Relaxed structures: R-3c GaF3(0001) on R-3c RhF3(0001)

2 cells of GaF3(0001) on 2 of RhF3(0001), with [11-20] along [11-20]; the film is strained by +0.2% and +0.2% in the plane and +0.3% along its normal. The learned potential PET-MAD placed the film on the substrate, for up to three pairs of terminations. DFT then relaxed up to 6 Å on each side of the interface, with the rest of the substrate held and the rest of the film rigid, and the same atoms of each slab alone.

The interface (114 F, 18 Ga and 20 Rh atoms), relaxed in r2SCAN+rVV10:
152
Lattice="-2.4186 4.189 0 -7.2556 -4.189 0 0 0 57.6" pbc="T T F"
F -8.454 0.056 7.204
F -5.666 0.675 7.245
Rh -6.827 -0.967 7.405
F -7.96 -2.611 7.583
F -5.062 -1.78 7.627
F -3.354 2.964 7.605
F -3.136 -0.116 7.713
Rh -4.674 -0.178 8.719
Rh -0.089 0.044 8.651
F -6.4 -2.765 9.824
F -4.05 1.367 9.813
F -1.677 2.8 9.79
F -6.401 -0.036 9.91
F -1.582 -0.015 9.933
F -3.862 -1.394 10.013
Rh -7.231 1.384 11.007
Rh -2.435 1.405 10.977
F -5.629 -1.371 12.128
F -8.091 0 12.128
F -3.254 0 12.128
F -5.629 1.371 12.128
F -0.791 1.371 12.128
F -3.21 2.818 12.128
Rh -7.256 -1.396 13.257
Rh -2.419 -1.396 13.257
F -6.42 -2.793 14.385
F -4.046 -1.422 14.385
F -6.464 0.026 14.385
F -1.627 0.026 14.385
F -4.001 1.396 14.385
F -1.627 2.767 14.385
Rh -4.837 0 15.514
Rh 0 0 15.514
F -8.047 -2.767 16.642
F -5.673 -1.396 16.642
F -8.047 -0.025 16.642
F -3.21 -0.025 16.642
F -5.629 1.422 16.642
F -3.254 2.793 16.642
Rh -4.837 -2.793 17.771
Rh -2.418 1.396 17.771
F -6.464 -2.818 18.899
F -4.046 -1.371 18.899
F -6.42 0 18.899
F -1.583 0 18.899
F -4.046 1.371 18.899
F -1.627 2.818 18.899
Rh -7.256 -1.396 20.028
Rh -2.418 -1.396 20.028
F -5.629 -1.422 21.156
F -8.047 0.026 21.156
F -3.21 0.025 21.156
F -5.673 1.396 21.156
F -0.836 1.396 21.156
F -3.21 2.767 21.156
Rh -4.837 0 22.285
Rh 0 0 22.285
F -6.463 -2.771 23.424
F -8.862 -1.404 23.424
F -4.003 -1.387 23.416
F -6.462 -0.014 23.408
F -1.626 -0.029 23.41
F -4.045 1.415 23.41
Rh -7.249 1.399 24.542
Rh -2.428 1.375 24.55
F -8.068 0.003 25.646
F -5.58 1.327 25.627
F -5.671 -1.409 25.703
F -3.221 -0.059 25.677
F -0.816 1.355 25.674
F -3.2 2.785 25.706
Rh -7.322 -1.412 26.809
Rh -4.851 2.712 26.811
F -4.114 -1.639 27.761
F -1.748 2.816 27.867
F -6.474 -0.092 28.025
F -4.142 1.216 27.986
F -1.821 0.02 28.064
F -6.965 -2.765 28.182
Rh -4.825 -0.387 29.06
Ga -1.43 1.543 29.185
F -5.48 -1.887 30.156
F -3.113 -0.813 30.163
F -3.049 1.932 30.183
F -7.947 -1.211 30.255
F -0.77 0.36 30.416
F -5.797 0.577 30.472
Ga -4.04 3.145 31.327
Ga -6.516 -0.941 31.445
F -4.67 1.78 32.423
F -7.121 -2.378 32.493
F -4.967 -0.866 32.535
F -2.505 0.214 32.478
F -7.418 0.307 32.48
F -2.534 3.296 32.502
Ga -8.935 0.391 33.59
Ga -4.036 0.395 33.569
F -5.607 -2.55 34.685
F -8.258 -0.996 34.679
F -3.423 -0.988 34.69
F -0.776 0.531 34.684
F -5.581 0.569 34.656
F -3.172 1.657 34.662
Ga -6.486 1.798 35.77
Ga -1.649 1.798 35.77
F -7.364 -2.24 36.858
F -4.976 -1.133 36.857
F -7.131 0.412 36.881
F -2.294 0.412 36.881
F -4.945 1.949 36.858
F -2.558 3.056 36.857
Ga -6.49 -0.991 37.974
Ga -4.071 3.198 37.974
F -5.853 -2.402 39.067
F -8.014 -0.853 39.081
F -3.176 -0.853 39.081
F -5.587 0.267 39.064
F -0.75 0.267 39.064
F -3.434 1.787 39.067
Ga -8.905 0.402 40.179
Ga -4.068 0.402 40.179
F -7.395 -2.53 41.266
F -4.713 -0.984 41.291
F -7.364 0.553 41.268
F -2.527 0.553 41.268
F -4.976 1.66 41.266
F -2.294 3.205 41.291
Ga -6.49 1.802 42.384
Ga -1.653 1.802 42.384
F -5.604 -2.246 43.47
F -8.007 -1.137 43.491
F -3.181 -1.131 43.472
F -5.856 0.418 43.502
F -1.003 0.397 43.468
F -3.204 1.911 43.467
Ga -4.065 3.189 44.547
Ga -6.472 -0.998 44.6
F -2.457 3.284 45.528
F -4.911 -0.84 45.621
F -2.572 0.253 45.638
F -7.126 -2.42 45.675
F -7.332 0.278 45.741
F -4.729 1.89 45.775
Ga -8.92 0.319 46.739
Ga -4.043 0.471 46.772
F -0.954 0.014 47.635
F -8.188 -0.967 47.867
F -2.913 1.511 47.896
F -5.029 -0.03 48.099
F -6.434 -2.703 48.186
Ga -1.127 1.572 48.635
F -1.335 1.49 50.338

The strained slab of R-3c GaF3(0001) alone (54 F and 18 Ga atoms), relaxed in r2SCAN+rVV10:
72
Lattice="-2.4186 4.189 0 -7.2556 -4.189 0 0 0 33.6" pbc="T T F"
F -3.573 -0.725 6.556
F -3.145 1.849 6.899
F -5.723 -2.153 7.042
F -5.658 0.873 6.955
F -8.028 -1.137 7.066
F -1.214 0.073 7.193
Ga -4.761 2.567 7.359
Ga -6.284 -0.655 7.746
Ga -1.617 1.685 8.001
F -7.292 -2.569 9.113
F -4.905 -0.714 9.091
F -7.287 0.239 9.115
F -4.745 1.983 9.129
F -2.552 0.477 9.181
F -2.29 3.075 9.179
Ga -8.846 0.329 10.202
Ga -4.087 0.495 10.245
F -5.576 -2.543 11.261
F -3.452 -0.944 11.32
F -0.731 0.53 11.323
F -5.607 0.577 11.315
F -8.185 -0.986 11.371
F -3.205 1.716 11.368
Ga -6.479 1.815 12.413
Ga -1.642 1.815 12.413
F -7.357 -2.223 13.502
F -4.969 -1.116 13.5
F -7.124 0.429 13.525
F -2.287 0.429 13.525
F -4.938 1.966 13.502
F -2.551 3.073 13.5
Ga -6.483 -0.974 14.617
Ga -4.064 3.215 14.617
F -5.846 -2.386 15.71
F -8.007 -0.837 15.724
F -3.169 -0.836 15.724
F -5.58 0.283 15.707
F -0.743 0.283 15.707
F -3.427 1.803 15.71
Ga -8.898 0.418 16.823
Ga -4.061 0.418 16.823
F -7.388 -2.513 17.91
F -4.706 -0.967 17.934
F -7.357 0.57 17.911
F -2.52 0.57 17.911
F -4.969 1.676 17.91
F -2.287 3.222 17.934
Ga -6.483 1.818 19.027
Ga -1.646 1.818 19.027
F -5.598 -2.23 20.114
F -8 -1.12 20.134
F -3.174 -1.114 20.116
F -5.849 0.435 20.145
F -0.996 0.413 20.112
F -3.197 1.928 20.11
Ga -6.465 -0.981 21.244
Ga -4.058 3.206 21.19
F -2.45 3.301 22.171
F -7.119 -2.404 22.319
F -4.904 -0.823 22.265
F -2.565 0.27 22.281
F -7.325 0.295 22.384
F -4.722 1.907 22.418
Ga -8.913 0.335 23.382
Ga -4.036 0.488 23.415
F -0.947 0.031 24.278
F -8.181 -0.95 24.511
F -2.906 1.528 24.539
F -5.022 -0.014 24.742
F -6.427 -2.686 24.83
Ga -1.12 1.588 25.278
F -1.328 1.506 26.981

The interface (114 F, 18 Ga and 20 Rh atoms), relaxed in r2SCAN+rVV10:
152
Lattice="-2.4186 4.189 0 -7.2556 -4.189 0 0 0 57.6" pbc="T T F"
F -8.454 0.056 7.266
F -5.666 0.675 7.307
Rh -6.827 -0.967 7.467
F -7.96 -2.611 7.645
F -5.062 -1.78 7.689
F -3.354 2.964 7.667
F -3.136 -0.116 7.775
Rh -0.089 0.044 8.713
Rh -4.674 -0.178 8.781
F -6.4 -2.765 9.886
F -4.05 1.367 9.875
F -1.677 2.8 9.852
F -6.401 -0.036 9.972
F -1.582 -0.015 9.995
F -3.862 -1.394 10.075
Rh -2.435 1.405 11.04
Rh -7.231 1.384 11.069
F -5.629 -1.371 12.19
F -8.091 0 12.19
F -3.254 0 12.19
F -5.629 1.371 12.19
F -0.791 1.371 12.19
F -3.21 2.818 12.19
Rh -7.256 -1.396 13.319
Rh -2.419 -1.396 13.319
F -6.42 -2.793 14.447
F -4.046 -1.422 14.447
F -6.464 0.026 14.447
F -1.627 0.026 14.447
F -4.001 1.396 14.447
F -1.627 2.767 14.447
Rh -4.837 0 15.576
Rh 0 0 15.576
F -8.047 -2.767 16.704
F -5.673 -1.396 16.704
F -8.047 -0.025 16.704
F -3.21 -0.025 16.704
F -5.629 1.422 16.704
F -3.254 2.793 16.704
Rh -4.837 -2.793 17.833
Rh -2.418 1.396 17.833
F -6.464 -2.818 18.962
F -4.046 -1.371 18.962
F -6.42 0 18.962
F -1.583 0 18.962
F -4.046 1.371 18.962
F -1.627 2.818 18.962
Rh -7.256 -1.396 20.09
Rh -2.418 -1.396 20.09
F -5.629 -1.422 21.218
F -8.047 0.026 21.218
F -3.21 0.025 21.218
F -5.673 1.396 21.218
F -0.836 1.396 21.218
F -3.21 2.767 21.218
Rh -4.837 0 22.347
Rh 0 0 22.347
F -6.493 -2.769 23.484
F -8.84 -1.393 23.482
F -4.016 -1.4 23.472
F -6.468 -0.013 23.467
F -1.616 -0.024 23.487
F -4.016 1.412 23.47
Rh -4.857 -2.803 24.595
Rh -2.401 1.397 24.62
F -5.669 -1.375 25.718
F -8.08 -0.008 25.716
F -3.229 -0.008 25.742
F -5.625 1.361 25.665
F -0.81 1.363 25.802
F -3.159 2.806 25.782
Rh -7.211 -1.409 26.885
Rh -4.813 2.781 26.851
F -4.06 -1.451 27.931
F -6.397 0.058 27.946
F -3.918 1.382 27.947
F -6.525 -2.71 28.07
F -1.61 -0.187 28.069
Rh -4.772 0.001 29.011
F -8.276 -1.047 29.795
F -5.561 1.526 30.138
F -3.137 0.031 30.238
F -5.583 -1.378 30.27
Ga -7.221 -1.313 31.14
Ga -2.639 -1.366 31.291
F -6.698 -2.808 32.142
F -1.504 -0.18 32.162
F -8.752 -1.238 32.349
F -6.465 -0.02 32.311
F -4.249 1.468 32.343
F -4.075 -1.248 32.447
Ga -0.027 0.025 33.337
Ga -4.953 0.091 33.438
F -0.969 1.26 34.434
F -5.607 -1.306 34.522
F -8.207 0.247 34.47
F -3.397 0.211 34.502
F -5.798 1.36 34.523
F -3.112 2.854 34.479
Ga -4.922 -2.709 35.593
Ga -2.478 1.463 35.572
F -6.435 -2.581 36.69
F -4.011 -1.457 36.667
F -6.696 0.058 36.666
F -1.858 0.058 36.666
F -4.016 1.608 36.69
F -1.592 2.732 36.667
Ga -7.329 -1.324 37.783
Ga -2.492 -1.324 37.783
F -7.972 -2.712 38.89
F -5.789 -1.171 38.873
F -8.233 -0.067 38.876
F -3.396 -0.067 38.876
F -5.553 1.476 38.89
F -3.37 3.018 38.873
Ga -4.912 0.077 39.988
Ga -0.075 0.077 39.988
F -6.429 -2.853 41.077
F -4.277 -1.338 41.075
F -6.435 0.211 41.1
F -1.598 0.211 41.1
F -4.011 1.336 41.077
F -1.858 2.851 41.075
Ga -4.911 -2.721 42.193
Ga -2.492 1.468 42.193
F -5.815 -1.463 43.286
F -7.972 0.08 43.299
F -3.135 0.08 43.299
F -5.789 1.622 43.283
F -0.952 1.621 43.283
F -3.396 2.726 43.286
Ga -7.344 -1.318 44.38
Ga -2.481 -1.319 44.403
F -6.697 -2.697 45.48
F -8.862 -1.209 45.51
F -4.035 -1.206 45.468
F -1.559 -0.081 45.533
F -6.471 -0.049 45.466
F -4.289 1.452 45.496
Ga -7.254 -4.085 46.612
Ga -4.961 0.016 46.561
F -3.33 0.155 47.562
F -8.177 0.301 47.639
F -5.58 -1.375 47.656
F -5.672 1.269 47.743
F -3.138 2.916 47.744
F -0.932 1.288 47.853
Ga -2.582 1.406 48.633
Ga -4.72 -2.567 48.901
F -3.939 -1.213 49.707
F -7.514 0.401 50.073
F -2.829 1.607 50.3

The strained slab of R-3c GaF3(0001) alone (54 F and 18 Ga atoms), relaxed in r2SCAN+rVV10:
72
Lattice="-2.4186 4.189 0 -7.2556 -4.189 0 0 0 34.56" pbc="T T F"
F -7.286 -1.308 6.96
F -2.094 -0.357 7.189
F -5.888 1.364 7.598
Ga -2.651 -1.477 8.382
Ga -7.309 -1.248 8.652
F -6.718 -2.773 9.483
F -8.935 -1.165 9.492
F -4.152 -1.103 9.496
F -4.23 1.523 9.628
F -1.691 -0.127 9.666
F -6.512 -0.024 9.717
Ga -4.868 0.129 10.698
Ga -0.181 0.059 10.67
F -8.286 0.256 11.736
F -5.537 -1.303 11.768
F -3.369 0.208 11.809
F -5.804 1.345 11.796
F -0.976 1.374 11.769
F -3.152 2.866 11.814
Ga -4.933 -2.713 12.865
Ga -2.497 1.478 12.89
F -6.447 -2.574 13.984
F -4.023 -1.45 13.961
F -6.708 0.065 13.96
F -1.871 0.065 13.96
F -4.029 1.615 13.984
F -1.605 2.739 13.961
Ga -7.342 -1.317 15.077
Ga -2.505 -1.317 15.077
F -7.985 -2.705 16.184
F -5.801 -1.164 16.167
F -8.246 -0.06 16.17
F -3.409 -0.06 16.17
F -5.566 1.484 16.184
F -3.383 3.025 16.167
Ga -4.925 0.084 17.282
Ga -0.088 0.084 17.282
F -6.442 -2.846 18.371
F -4.29 -1.331 18.369
F -6.447 0.218 18.394
F -1.61 0.219 18.394
F -4.023 1.343 18.371
F -1.871 2.858 18.369
Ga -4.923 -2.713 19.487
Ga -2.505 1.476 19.487
F -5.827 -1.456 20.58
F -7.985 0.087 20.593
F -3.147 0.087 20.593
F -5.801 1.629 20.577
F -0.964 1.629 20.577
F -3.409 2.733 20.58
Ga -7.356 -1.311 21.674
Ga -2.494 -1.312 21.697
F -6.71 -2.69 22.774
F -8.875 -1.202 22.804
F -4.047 -1.199 22.762
F -1.572 -0.074 22.827
F -6.484 -0.042 22.76
F -4.301 1.459 22.79
Ga -7.266 -4.078 23.906
Ga -4.974 0.023 23.855
F -5.593 -1.368 24.95
F -3.343 0.162 24.856
F -8.19 0.308 24.933
F -5.685 1.276 25.038
F -3.151 2.923 25.038
F -0.945 1.295 25.147
Ga -2.594 1.413 25.927
Ga -4.733 -2.56 26.195
F -3.952 -1.206 27
F -7.527 0.408 27.367
F -2.842 1.614 27.594
